Relaxed structures: amorphous As30Ge20Te50

A learned potential made each cell by melting and quenching, and set its density. DFT then relaxed only the atoms.

A cell of the glass (24 As, 16 Ge and 40 Te atoms), relaxed in r2SCAN-D3:
80
Lattice="13.7567 0 0 0 13.7567 0 0 0 13.7567" pbc="T T T"
As 12.232 1.055 0.106
Ge 8.524 7.374 0.628
As 0.66 8.593 0.618
As 11.313 3.237 0.911
As 12.395 9.973 0.934
Te 1.416 12.915 1.16
Ge 13.621 6.379 1.355
Te 4.191 7.596 1.509
Te 10.701 13.246 1.581
Te 4.931 11.568 1.904
Ge 6.342 0.084 2.05
As 11.254 6.322 2.061
Te 7.747 5.451 2.242
Te 4.733 2.122 2.255
Te 8.878 9.803 2.474
Ge 11.27 8.687 2.706
Ge 0.079 10.812 2.856
As 1.592 6.238 3.089
Ge 5.95 6.911 3.336
Ge 2.894 12.597 3.323
Ge 13.062 2.9 3.502
As 1.702 3.86 3.51
Te 12.326 12.859 3.776
Te 8.092 13.459 3.957
Ge 7.235 8.778 4.281
Te 11.662 5.093 4.37
Te 3.737 0.956 4.548
Ge 13.714 6.732 4.82
As 5.745 10.678 4.907
Te 12.497 9.033 5.023
Te 7.846 3.182 5.086
As 1.858 11.167 5.096
As 3.678 9.418 5.325
Te 4.923 5.911 5.533
As 1.938 3.729 6.003
Te 8.778 7.609 5.99
Te 13.394 2.445 6.161
As 6.759 13.723 6.264
Ge 7.357 5.429 6.377
Te 9.924 2.307 6.634
Te 1.184 6.083 6.96
As 6.766 11.31 7.064
Te 1.951 13.034 7.089
As 9.046 13.628 7.122
Te 11.792 11.892 7.576
Ge 3.672 9.735 7.758
Te 1.191 9.236 8.442
Te 4.808 1.852 8.533
Te 10.888 5.607 8.536
As 4.808 11.812 8.506
Ge 0.361 11.69 8.684
Te 4.678 4.579 8.989
Te 7.48 5.081 8.982
Te 5.239 8.209 9.147
As 11.533 7.998 9.381
Te 8.372 13.275 9.644
Te 9.232 9.225 9.712
Ge 10.395 11.564 9.741
Te 12.002 1.718 9.846
Te 1.217 4.657 10.107
As 5.607 10.463 10.495
Te 0.808 1.197 10.761
Ge 12.161 4.597 10.846
Te 4.375 0.651 11.076
As 0.327 12.311 11.106
Te 3.271 10.625 11.762
As 11.712 12.069 11.786
As 10.756 0.61 11.918
As 6.539 1.9 11.864
As 6.565 5.981 11.949
Te 11.988 7.404 11.927
As 0.68 8.383 11.918
Te 2.247 6.219 12.098
As 8.961 6.031 12.189
Te 9.46 3.549 12.723
Te 5.47 3.89 13.159
Ge 3.727 12.696 13.441
Te 7.573 0.021 13.515
Te 6.192 8.556 13.591
Te 13.632 4.158 13.751

A cell of the glass (24 As, 16 Ge and 40 Te atoms), relaxed in r2SCAN-D3:
80
Lattice="13.7567 0 0 0 13.7567 0 0 0 13.7567" pbc="T T T"
Te 0.132 7.361 0.435
Ge 6.618 0.581 0.465
As 13.495 11.411 0.463
As 2.851 0.163 0.624
Te 8.812 5.957 0.625
Ge 9.41 3.324 0.654
Te 6.338 11.755 0.815
As 1.186 9.581 1.372
As 3.829 11.742 1.404
Te 10.05 13.356 1.386
As 1.963 4.071 1.898
Te 11.379 8.985 2.032
Te 4.592 7.615 2.262
Te 6.263 4.004 2.354
Ge 6.542 1.43 2.759
Te 0.277 5.852 2.785
Te 8.826 9.763 2.818
Ge 3.969 5.144 2.899
Te 10.304 3.259 3.096
Te 0.837 0.244 3.219
Ge 8.954 1.027 3.28
Ge 1.68 2.587 3.914
Te 5.344 13.533 4.393
Te 2.712 10.577 4.619
As 3.668 8.205 4.667
As 3.886 2.504 5.038
Te 12.529 11.422 5.244
Te 11.399 7.678 5.331
As 9.054 8.866 5.301
Te 9.304 13.395 5.446
As 0.054 3.671 5.495
Te 3.589 5.181 5.517
Te 7.511 6.743 5.463
Te 11.969 1.868 5.735
Ge 0.113 13.677 5.796
Ge 5.651 8.376 6.217
Ge 7.031 0.603 6.314
Te 7.476 3.137 6.439
As 6.747 10.589 6.526
Te 1.155 8.016 6.627
As 2.825 1.276 6.961
Ge 13.292 10 7.249
Te 4.39 11.625 7.162
Ge 5.238 3.947 7.651
Te 1.291 3.211 7.788
As 11.489 8.397 7.857
As 13.212 6.617 8.116
Ge 6.096 13.311 8.38
Te 4.581 7.602 8.667
As 7.849 10.159 8.768
As 6.508 5.767 8.959
Te 4.562 1.602 9.109
Te 11.85 3.201 9.097
Te 1.069 11.018 9.104
Te 10.45 12.668 9.232
Te 0.362 13.672 9.171
As 7.881 12.34 9.925
Ge 5.82 9.589 10.017
Te 9.636 6.776 10.286
As 2.253 5.63 10.429
Te 0.073 7.093 10.648
Ge 10.16 4.28 10.744
Te 7.927 2.943 10.818
Te 4.545 11.613 10.89
As 5.955 4.842 11.193
Ge 13.062 2.625 11.346
As 13.33 0.123 11.676
Te 1.788 3.32 11.7
As 11.163 12.59 11.771
Ge 7.751 6.331 12.049
As 12.536 10.47 12.113
Te 3.749 6.744 12.259
Te 6.605 8.671 12.466
Te 4.647 1.227 12.693
Te 8.953 10.35 12.689
As 1.607 12.393 12.777
Te 11.609 4.163 13.014
Te 3.03 10.011 13.135
As 10.963 8.742 13.16
As 8.885 1.061 13.276

A cell of the glass (24 As, 16 Ge and 40 Te atoms), relaxed in r2SCAN-D3:
80
Lattice="13.7567 0 0 0 13.7567 0 0 0 13.7567" pbc="T T T"
Ge 12.871 7.23 0.192
Te 3.202 0.555 0.456
As 6.255 5.884 0.762
Te 12.307 4.737 0.984
Te 8.897 5.216 1.021
Ge 5.537 12.943 0.995
Te 4.875 3.677 1.086
Ge 9.461 7.908 1.081
Te 1.067 8.918 1.146
Te 3.878 10.113 1.102
As 2.667 5.152 1.284
Te 7.183 9.103 1.427
Te 7.26 1.399 1.494
Te 8.944 11.283 1.94
Te 10.651 0.611 2.342
As 13.597 11.9 2.409
Ge 1.876 13.366 2.521
Te 3.551 6.735 3.175
As 1.121 1.807 3.31
As 10.313 8.024 3.495
Ge 0.531 9.87 3.628
As 8.38 0.567 3.715
Ge 9.178 5.777 3.652
Te 13.276 5.823 3.892
As 3.71 12.447 3.874
As 12.094 12.96 4.042
As 6.813 6.244 4.097
Ge 8.953 10.03 4.258
As 3.278 2.206 4.44
Ge 12.55 8.176 4.778
As 10.47 4.116 4.933
As 6.558 9.607 4.888
Ge 1.894 5.977 5
Te 2.687 10.303 5.023
Ge 8.538 2.579 5.147
Te 6.246 3.894 5.106
Te 13.428 1.045 5.34
As 3.38 0.129 5.868
As 5.873 13.688 5.914
As 7.432 7.586 6.137
Te 10.339 11.215 6.126
Te 2.181 3.723 6.324
Te 1.731 7.773 6.86
Te 6.094 11.232 6.942
As 9.979 5.353 7.045
Ge 11.822 7.089 7.042
Te 8.909 1.515 7.533
Te 5.556 6.847 7.773
Ge 6.949 4.504 7.897
As 6.551 0.551 8.235
Te 0.022 5.771 8.156
Te 9 9.91 8.216
As 13.595 0.126 8.446
Te 11.477 3.793 8.464
As 1.998 1.458 8.571
As 1.206 11.822 8.567
Te 5.182 2.679 8.913
Te 11.314 8.622 9.084
Te 3.231 13.113 9.692
Te 9.934 12.803 10.01
Te 2.878 9.761 10.462
Te 0.944 2.877 10.606
As 0.398 10.722 10.645
Te 8.261 5.093 10.717
As 13.437 0.625 10.847
Te 3.938 5.108 11.137
Te 7.758 2.471 11.505
Te 6.204 8.603 11.519
Te 0.424 6.725 11.74
Ge 11.138 0.479 11.801
Ge 6.208 6.035 12.009
Te 11.725 4.054 12.066
Te 8.586 11.689 12.127
Te 6.076 12.908 12.061
As 0.802 12.627 12.207
Te 10.796 8.344 12.704
Ge 3.871 8.781 12.658
As 9.993 2.296 13.002
Ge 2.738 6.556 12.955
Te 12.184 12.518 13.478

A cell of the glass (24 As, 16 Ge and 40 Te atoms), relaxed in r2SCAN-D3:
80
Lattice="13.7567 0 0 0 13.7567 0 0 0 13.7567" pbc="T T T"
Ge 8.51 2.389 0.124
As 6.728 12.967 0.411
As 2.118 11.808 0.453
Te 3.767 6.363 0.649
Te 6.276 3.632 0.65
Te 10.618 3.815 0.753
As 7.968 7.131 0.845
Ge 10.595 12.775 0.825
Te 13.35 6.361 0.98
Ge 11.047 9.022 1
Ge 7.443 10.763 1.298
Ge 5.728 7.556 1.91
As 13.494 8.763 1.935
Te 8.388 0.586 2.003
As 5.31 9.985 2.272
Te 12.613 13.564 2.447
As 2.229 0.866 2.647
Te 1.155 3.207 2.656
Te 9.693 10.89 2.676
Te 4.484 1.89 3.556
Te 1.838 11.047 3.573
As 10.946 1.377 3.739
As 10.845 4.965 3.816
Te 8.574 3.605 4.187
Te 5.233 6.495 4.273
Te 9.731 7.329 4.41
Te 5.765 13.47 4.605
As 2.204 4.336 4.788
Ge 7.643 5.89 5.014
Te 0.246 6.082 4.973
As 1.953 13.29 5.044
As 12.808 2.334 5.174
As 10.259 13.537 5.473
Te 2.518 9.392 5.68
As 12.03 4.524 5.932
Te 7.703 9.73 5.863
As 13.645 12.358 6.104
Te 12.44 9.043 6.232
Ge 4.01 12.251 6.26
Ge 8.376 1.309 6.401
Te 1.569 2.683 6.802
Ge 11.66 1.13 6.985
Te 5.523 2.754 7.171
As 0.693 10.297 7.337
Ge 6.083 11.253 7.402
As 10.653 10.576 7.485
Te 7.862 5.891 7.673
Te 3.802 6.266 7.971
Ge 7.704 8.527 8.137
As 13.455 13.703 8.186
Te 9.984 2.6 8.296
Te 7.87 13.083 8.366
Ge 1.917 4.567 8.604
Te 3.675 13.209 8.743
As 5.689 4.683 8.877
Te 13.65 6.183 8.901
Ge 5.808 0.862 8.998
Te 9.93 8.949 9.426
Te 5.648 9.534 9.363
Te 11.973 11.905 9.358
Te 2.463 2.94 10.592
As 12.415 3.106 10.705
Te 8.702 5.091 11
Te 5.843 1.955 11.358
Te 1.439 8.957 11.409
As 8.445 1.459 11.54
As 0.542 6.466 11.454
Te 11.835 0.791 11.849
Te 4.788 6.637 11.89
Te 1.921 13.214 11.97
Ge 11.065 4.68 12.118
Te 8.252 12.657 12.065
As 0.57 3.406 12.325
As 12.1 6.913 12.459
Ge 6.989 5.625 12.914
Te 11.928 10.844 12.87
Te 7.876 9.198 13.009
As 0.304 1.047 13.286
Te 4.276 10.367 13.64
Ge 0.516 9.967 13.654

A cell of the glass (24 As, 16 Ge and 40 Te atoms), relaxed in r2SCAN-D3:
80
Lattice="13.7567 0 0 0 13.7567 0 0 0 13.7567" pbc="T T T"
Te 7.903 11.071 0.16
Te 8.013 1.997 0.298
Ge 4.458 6.049 0.423
As 10.372 10.21 0.362
Te 1.768 5.955 0.481
As 11.692 12.086 1.241
Te 12.778 1.48 1.325
Te 4.968 13.113 1.275
Te 1.957 10.283 1.354
Te 4.674 3.614 1.946
Te 5.233 8.068 2.028
Te 12.415 8.036 2.224
Te 10.573 3.937 2.312
Ge 7.273 3.462 2.448
As 9.951 8.835 2.366
Ge 13.309 10.493 2.361
As 0.932 2.921 2.504
As 8.608 5.517 2.699
As 2.811 13.414 2.696
As 9.991 12.646 3.001
As 13.638 4.965 3.291
As 2.688 11.159 3.731
As 13.513 13.569 3.787
Te 2.391 5.496 3.948
Te 6.251 11.021 3.998
Te 7.679 1.698 4.304
Te 10.27 10.5 4.437
As 1.672 7.929 4.537
As 0.276 11.311 4.611
Ge 1.105 1.695 4.695
Te 5.483 6.898 4.664
Te 3.576 0.938 4.871
Ge 9.978 3.053 4.908
Ge 7.618 8.778 4.936
Te 11.236 0.245 4.975
As 12.702 4.738 5.59
Te 8.675 5.567 5.59
As 3.661 8.284 6.023
Ge 0.061 6.922 6.149
Ge 6.289 11.471 6.543
Te 0.528 3.076 6.823
Te 11.639 8.251 6.821
Te 8.46 12.965 6.903
Te 5.923 3.038 7.332
As 3.358 6.342 7.537
Te 7.134 9.265 7.548
Te 4.111 12.463 7.648
Ge 7.831 1.444 8.034
Ge 9.653 5.086 8.003
As 1.411 9.423 7.965
Te 10.27 2.514 8.082
As 1.14 6.983 8.344
As 11.686 6.432 8.701
Te 13.553 12.596 8.715
Te 2.846 1.697 9.494
As 13.29 10.065 9.482
Te 4.453 7.331 9.712
Te 7.776 5.388 9.754
Ge 5.23 2.672 9.86
Ge 2.943 9.434 9.914
Te 4.596 11.432 10.139
Te 7.045 0.715 10.428
As 13.094 2.515 10.712
Te 10.75 7.88 10.661
Ge 12.903 0.076 10.944
Ge 9.477 2.063 11.421
Ge 1.626 2.865 11.496
Te 1.318 5.526 11.587
Te 10.437 13.294 11.599
As 9.586 5.779 11.663
Te 0.96 9.403 11.663
Te 5.125 4.569 11.814
As 7.311 9.144 12.222
Te 1.057 12.934 12.5
As 4.236 0.553 12.787
Te 4.83 9.067 12.913
Te 11.935 3.208 12.956
Ge 5.496 2.558 13.425
As 2.017 1.406 13.511
Te 8.248 6.987 13.57

A cell of the glass (24 As, 16 Ge and 40 Te atoms), relaxed in r2SCAN-D3:
80
Lattice="13.7567 0 0 0 13.7567 0 0 0 13.7567" pbc="T T T"
Te 0.84 9.824 0.458
As 3.647 8.051 0.94
Te 10.403 7.548 1.138
Te 7.721 1.484 1.236
As 6.073 11.519 1.214
Te 6.872 5.538 1.326
As 0.883 12.984 1.916
Te 9.413 12.831 2.31
Te 0.61 6.035 2.404
Ge 5.574 7.525 2.365
As 3.142 12.083 2.45
Ge 3.759 0.837 2.687
Te 1.272 1.687 2.806
Te 5.261 3.149 2.938
Te 11.496 3.12 2.864
Ge 12.307 7.469 2.973
Te 6.809 9.725 3.01
Te 8.785 5.708 3.449
Ge 10.736 0.814 3.765
As 1.796 7.92 3.847
Te 13.423 9.657 3.956
Te 10.408 10.603 3.962
As 4.952 7.097 4.724
Ge 4.291 4.692 4.882
Te 2.614 11.292 4.873
Te 8.541 1.5 5.095
Te 11.285 6.398 5.204
As 12.061 3.835 5.337
Ge 7.142 6.184 5.405
Ge 5.197 12.029 5.4
Te 12.503 13.73 5.461
Te 4.247 0.853 5.659
Te 1.969 4.379 6.061
Ge 10.653 12.021 6.129
Te 1.364 7.096 6.307
As 8.306 12.884 6.553
Te 9.76 3.413 6.668
Te 6.143 4.092 6.854
Te 1.862 0.915 7.105
Te 8.326 7.371 7.386
Te 11.404 10.278 7.897
Te 2.13 10.464 8.05
Te 5.2 11.358 8.11
As 13.654 11.656 8.534
As 8.241 0.57 8.615
Te 4.121 7.375 8.613
Te 8.25 10.597 8.565
Te 13.659 4.255 8.835
Ge 6.443 6.079 8.76
As 12.458 1.922 8.926
Te 5.658 0.394 9.164
As 2.361 1.254 9.689
As 2.215 3.724 9.976
As 9.084 12.537 10.129
As 10.579 2.909 10.231
As 0.106 0.618 10.453
As 0.753 8.148 10.512
Te 10.702 6.852 10.688
Ge 13.752 10.511 10.694
Te 7.72 5.05 10.852
Ge 3.215 8.393 10.88
Te 6.135 2.713 11.199
As 3.937 10.687 11.527
As 11.806 4.598 11.569
As 7.145 12.558 11.679
Te 11.444 10.621 11.99
As 10.322 1.542 12.287
Ge 1.686 11.347 12.266
Ge 7.894 1.054 12.443
Te 1.729 3.649 12.507
Te 7.173 8.83 12.523
Te 4.151 6.578 12.59
As 0.12 1.585 12.686
Ge 11.769 8.135 12.712
As 0.41 7.559 12.878
Te 9.995 3.863 13.44
Ge 1.716 13.571 13.43
As 8.109 11.138 13.492
Te 4.159 0.616 13.637
Ge 4.971 9.82 13.573
